Relaxed structures: Fm-3m Au(110) on P63/m Nb3S4(10-10)

8 cells of Au(110) on 3 of Nb3S4(10-10), with [1-12] along [0001]; the film is strained by +1.0% and +0.8% in the plane and −1.1% along its normal. The learned potential PET-MAD placed the film on the substrate, for up to three pairs of terminations. DFT then relaxed up to 6 Å on each side of the interface, with the rest of the substrate held and the rest of the film rigid, and the same atoms of each slab alone.

The interface (Au64Nb36S48), relaxed in r2SCAN+rVV10:
148
Lattice="-10.1544 0 0 -3.3848 -9.5864 0 0 0 40.32" pbc="T T F"
S -10.999 -7.795 6.652
S -7.615 -7.795 6.652
S -4.23 -7.795 6.652
S -9.307 -4.817 6.929
S -5.922 -4.817 6.929
S -2.537 -4.817 6.929
S -9.307 -1.308 7.146
S -5.922 -1.308 7.146
S -2.537 -1.308 7.146
Nb -10.997 -3.041 7.567
Nb -7.613 -3.041 7.567
Nb -4.228 -3.041 7.567
Nb -12.691 -8.45 8.275
Nb -9.306 -8.45 8.275
Nb -5.922 -8.45 8.275
Nb -11.003 -6.133 8.438
Nb -7.618 -6.133 8.438
Nb -4.234 -6.133 8.438
Nb -9.307 -2.013 9.568
Nb -5.922 -2.013 9.568
Nb -2.538 -2.013 9.568
S -11 -3.818 9.828
S -7.615 -3.818 9.828
S -4.231 -3.818 9.828
S -7.617 -0.072 9.82
S -4.233 -0.072 9.82
S -0.848 -0.072 9.82
S -9.31 -6.791 10.106
S -5.925 -6.791 10.106
S -2.541 -6.791 10.106
Nb -12.693 -8.906 11.653
Nb -9.308 -8.906 11.653
Nb -5.923 -8.906 11.653
S -9.308 -1.763 12.111
S -5.923 -1.763 12.111
S -2.539 -1.763 12.111
S -11.001 -7.823 13.065
S -7.616 -7.823 13.065
S -4.231 -7.823 13.065
Nb -7.616 -0.68 13.524
Nb -4.231 -0.68 13.524
Nb -0.846 -0.68 13.524
S -11.001 -2.865 14.974
S -7.616 -2.865 14.974
S -4.231 -2.865 14.974
S -9.308 0 15.355
S -5.923 0 15.355
S -2.539 0 15.355
S -9.308 -5.895 15.451
S -5.923 -5.895 15.451
S -2.539 -5.895 15.451
Nb -11.001 -7.66 15.682
Nb -7.616 -7.66 15.682
Nb -4.231 -7.66 15.682
Nb -9.301 -3.549 16.611
Nb -5.928 -3.544 16.624
Nb -2.546 -3.55 16.614
Nb -7.622 -1.255 16.874
Nb -4.232 -1.254 16.873
Nb -0.848 -1.256 16.866
Nb -9.294 -6.749 17.782
Nb -5.919 -6.736 17.802
Nb -2.568 -6.74 17.787
S -11.011 -8.491 18.029
S -7.606 -8.504 18.03
S -4.245 -8.51 18.029
S -11.002 -4.816 18.099
S -7.593 -4.796 18.143
S -4.266 -4.79 18.141
S -9.317 -1.956 18.522
S -5.929 -1.937 18.532
S -2.535 -1.948 18.519
Nb -2.533 -4.166 19.934
Nb -9.323 -4.189 19.971
Nb -5.934 -4.093 20.06
S -9.282 -6.67 20.334
S -2.627 -6.631 20.367
S -5.922 -6.537 20.537
S -11.009 -3.202 21.424
S -4.155 -3.07 21.42
S -7.715 -3.117 21.454
Nb -11.015 -5.678 21.665
Nb -7.728 -5.53 21.84
Nb -4.152 -5.461 21.891
Au -9.612 -6.958 23.63
Au -13.422 -9.472 23.722
Au -5.014 -7.341 23.732
Au -12.422 -6.953 23.705
Au -3.502 -2.311 23.701
Au -8.228 -2.064 23.666
Au -8.341 -9.468 23.806
Au -6.178 -4.756 23.88
Au -11.594 -4.281 23.901
Au -10.895 -9.184 24.92
Au -8.917 -4.562 24.888
Au -2.434 -0.041 25.039
Au -5.839 -2.25 25.124
Au -7.353 -7.115 25.159
Au -3.785 -4.913 25.175
Au -10.705 -2.125 25.175
Au -9.932 -7.051 26.502
Au -3.175 -2.369 26.49
Au -8.235 -2.254 26.527
Au -8.286 -9.495 26.585
Au -13.274 -9.397 26.556
Au -4.836 -7.154 26.568
Au -11.511 -4.686 26.601
Au -6.505 -4.677 26.593
Au -10.786 -9.461 27.923
Au -5.695 -9.517 27.938
Au -12.433 -7.064 27.89
Au -9.037 -4.701 27.915
Au -7.386 -7.105 27.969
Au -3.984 -4.718 27.966
Au -10.761 -2.279 27.981
Au -5.68 -2.289 27.969
Au -13.299 -9.49 29.373
Au -8.222 -9.49 29.373
Au -9.914 -7.094 29.373
Au -4.837 -7.094 29.373
Au -11.607 -4.697 29.373
Au -6.53 -4.697 29.373
Au -8.222 -2.3 29.373
Au -3.145 -2.3 29.373
Au -10.763 -9.493 30.761
Au -5.686 -9.493 30.761
Au -12.456 -7.096 30.761
Au -7.378 -7.096 30.761
Au -9.071 -4.699 30.761
Au -3.994 -4.699 30.761
Au -10.763 -2.303 30.761
Au -5.686 -2.303 30.761
Au -13.3 -9.496 32.344
Au -8.223 -9.496 32.344
Au -9.916 -7.099 32.344
Au -4.838 -7.099 32.344
Au -11.608 -4.702 32.344
Au -6.531 -4.702 32.344
Au -8.223 -2.306 32.344
Au -3.146 -2.306 32.344
Au -10.761 -9.495 33.571
Au -5.684 -9.495 33.571
Au -12.453 -7.098 33.571
Au -7.376 -7.098 33.571
Au -9.068 -4.702 33.571
Au -3.991 -4.702 33.571
Au -10.761 -2.305 33.571
Au -5.684 -2.305 33.571

The strained slab of Fm-3m Au(110) alone (Au64), relaxed in r2SCAN+rVV10:
64
Lattice="-10.1544 0 0 -3.3848 -9.5864 0 0 0 23.04" pbc="T T F"
Au -13.319 -9.509 6.668
Au -8.241 -9.506 6.667
Au -9.937 -7.111 6.667
Au -4.859 -7.111 6.668
Au -11.629 -4.716 6.667
Au -6.551 -4.713 6.667
Au -8.243 -2.319 6.667
Au -3.165 -2.319 6.667
Au -10.78 -9.509 7.87
Au -5.704 -9.509 7.87
Au -12.474 -7.113 7.871
Au -7.397 -7.111 7.87
Au -9.09 -4.715 7.871
Au -4.013 -4.715 7.871
Au -10.781 -2.32 7.871
Au -5.704 -2.317 7.869
Au -13.32 -9.51 9.454
Au -8.243 -9.51 9.454
Au -9.934 -7.113 9.454
Au -4.857 -7.113 9.455
Au -11.628 -4.716 9.454
Au -6.551 -4.717 9.454
Au -8.242 -2.319 9.454
Au -3.166 -2.319 9.454
Au -10.781 -9.51 10.821
Au -5.704 -9.51 10.822
Au -12.473 -7.113 10.822
Au -7.396 -7.114 10.822
Au -9.089 -4.716 10.822
Au -4.012 -4.716 10.822
Au -10.781 -2.32 10.822
Au -5.704 -2.32 10.821
Au -13.32 -9.511 12.257
Au -8.243 -9.511 12.257
Au -9.935 -7.114 12.257
Au -4.858 -7.114 12.257
Au -11.627 -4.718 12.257
Au -6.55 -4.718 12.257
Au -8.243 -2.321 12.257
Au -3.166 -2.321 12.257
Au -10.784 -9.513 13.646
Au -5.707 -9.513 13.646
Au -12.476 -7.117 13.646
Au -7.399 -7.117 13.646
Au -9.092 -4.72 13.646
Au -4.014 -4.72 13.646
Au -10.784 -2.323 13.646
Au -5.707 -2.323 13.646
Au -13.321 -9.516 15.228
Au -8.244 -9.516 15.228
Au -9.936 -7.12 15.228
Au -4.859 -7.12 15.228
Au -11.629 -4.723 15.228
Au -6.552 -4.723 15.228
Au -8.244 -2.326 15.228
Au -3.167 -2.326 15.228
Au -10.782 -9.516 16.455
Au -5.705 -9.516 16.455
Au -12.474 -7.119 16.455
Au -7.397 -7.119 16.455
Au -9.089 -4.722 16.455
Au -4.012 -4.722 16.455
Au -10.782 -2.326 16.455
Au -5.705 -2.326 16.455

The interface (Au64Nb36S48), relaxed in r2SCAN+rVV10:
148
Lattice="-10.1544 0 0 -3.3848 -9.5864 0 0 0 40.32" pbc="T T F"
Nb -9.305 -4.181 6.675
Nb -5.92 -4.181 6.675
Nb -2.536 -4.181 6.675
S -9.304 -6.513 6.893
S -5.919 -6.513 6.893
S -2.534 -6.513 6.893
S -11 -2.953 7.95
S -7.615 -2.953 7.95
S -4.231 -2.953 7.95
Nb -10.994 -5.448 8.37
Nb -7.609 -5.448 8.37
Nb -4.225 -5.448 8.37
S -10.999 -7.628 9.832
S -7.614 -7.628 9.832
S -4.229 -7.628 9.832
S -9.308 -4.776 10.232
S -5.923 -4.776 10.232
S -2.538 -4.776 10.232
S -9.307 -1.068 10.343
S -5.923 -1.068 10.343
S -2.538 -1.068 10.343
Nb -10.999 -2.836 10.573
Nb -7.615 -2.836 10.573
Nb -4.23 -2.836 10.573
Nb -12.69 -8.31 11.483
Nb -9.305 -8.31 11.483
Nb -5.921 -8.31 11.483
Nb -11 -6.042 11.741
Nb -7.615 -6.042 11.741
Nb -4.231 -6.042 11.741
Nb -9.308 -1.927 12.674
Nb -5.923 -1.927 12.674
Nb -2.539 -1.927 12.674
S -11 -3.691 12.905
S -7.616 -3.691 12.905
S -4.231 -3.691 12.905
S -7.616 0 13
S -4.231 0 13
S -0.846 0 13
S -9.308 -6.722 13.382
S -5.923 -6.722 13.382
S -2.539 -6.722 13.382
Nb -12.693 -8.906 14.832
Nb -9.308 -8.906 14.832
Nb -5.923 -8.906 14.832
S -9.308 -1.763 15.29
S -5.923 -1.763 15.29
S -2.539 -1.763 15.29
S -11.001 -7.823 16.245
S -7.616 -7.823 16.245
S -4.231 -7.823 16.245
Nb -7.616 -0.68 16.703
Nb -4.231 -0.68 16.703
Nb -0.846 -0.68 16.703
S -10.998 -2.875 18.186
S -7.609 -2.872 18.184
S -4.221 -2.86 18.223
S -12.691 -9.554 18.522
S -9.307 -9.553 18.532
S -5.919 -9.558 18.53
S -9.299 -5.866 18.598
S -5.923 -5.836 18.611
S -2.538 -5.834 18.616
Nb -11.01 -7.616 18.843
Nb -7.592 -7.626 18.853
Nb -4.232 -7.596 18.852
Nb -9.299 -3.567 19.832
Nb -2.512 -3.562 19.878
Nb -5.937 -3.547 19.864
Nb -7.631 -1.205 20.005
Nb -4.222 -1.178 20.036
Nb -0.826 -1.201 20.009
Nb -9.309 -6.659 20.906
Nb -5.909 -6.652 20.918
Nb -2.519 -6.654 20.933
S -4.208 -8.414 21.207
S -10.996 -8.423 21.265
S -7.621 -8.425 21.271
S -10.976 -4.781 21.43
S -7.618 -4.82 21.413
S -4.238 -4.751 21.441
S -9.314 -1.907 21.636
S -5.936 -1.806 21.607
S -2.518 -1.832 21.629
Au -11.603 -8.426 23.736
Au -6.564 -8.377 23.679
Au -8.231 -5.966 23.679
Au -9.969 -3.594 23.705
Au -3.098 -6.132 23.761
Au -4.776 -3.751 23.793
Au -1.584 -1.26 23.807
Au -6.517 -1.265 23.867
Au -4.019 -8.483 24.996
Au -9.06 -8.393 25.002
Au -5.68 -6.091 25.037
Au -10.715 -6.022 25.004
Au -9.098 -1.247 25.018
Au -7.376 -3.654 25.061
Au -2.291 -3.704 25.107
Au -4.026 -1.267 25.11
Au -11.604 -8.459 26.51
Au -6.521 -8.473 26.499
Au -8.213 -6.054 26.511
Au -9.901 -3.661 26.524
Au -4.845 -3.69 26.546
Au -3.128 -6.081 26.558
Au -1.427 -1.26 26.554
Au -6.542 -1.233 26.573
Au -3.976 -8.46 27.939
Au -9.043 -8.441 27.933
Au -10.742 -6.08 27.93
Au -5.684 -6.088 27.933
Au -7.368 -3.672 27.943
Au -9.057 -1.276 27.947
Au -2.279 -3.67 27.95
Au -3.98 -1.276 27.954
Au -11.592 -8.468 29.358
Au -6.515 -8.468 29.358
Au -8.207 -6.072 29.358
Au -3.13 -6.072 29.358
Au -9.9 -3.675 29.358
Au -4.823 -3.675 29.358
Au -6.515 -1.278 29.358
Au -1.438 -1.278 29.358
Au -9.056 -8.47 30.747
Au -3.979 -8.47 30.747
Au -10.749 -6.074 30.747
Au -5.672 -6.074 30.747
Au -7.364 -3.677 30.747
Au -2.287 -3.677 30.747
Au -9.056 -1.281 30.747
Au -3.979 -1.281 30.747
Au -11.594 -8.473 32.33
Au -6.516 -8.473 32.33
Au -8.209 -6.077 32.33
Au -3.132 -6.077 32.33
Au -9.901 -3.68 32.33
Au -4.824 -3.68 32.33
Au -6.516 -1.284 32.33
Au -1.439 -1.284 32.33
Au -9.054 -8.473 33.556
Au -3.977 -8.473 33.556
Au -10.746 -6.076 33.556
Au -5.669 -6.076 33.556
Au -7.362 -3.68 33.556
Au -2.284 -3.68 33.556
Au -9.054 -1.283 33.556
Au -3.977 -1.283 33.556
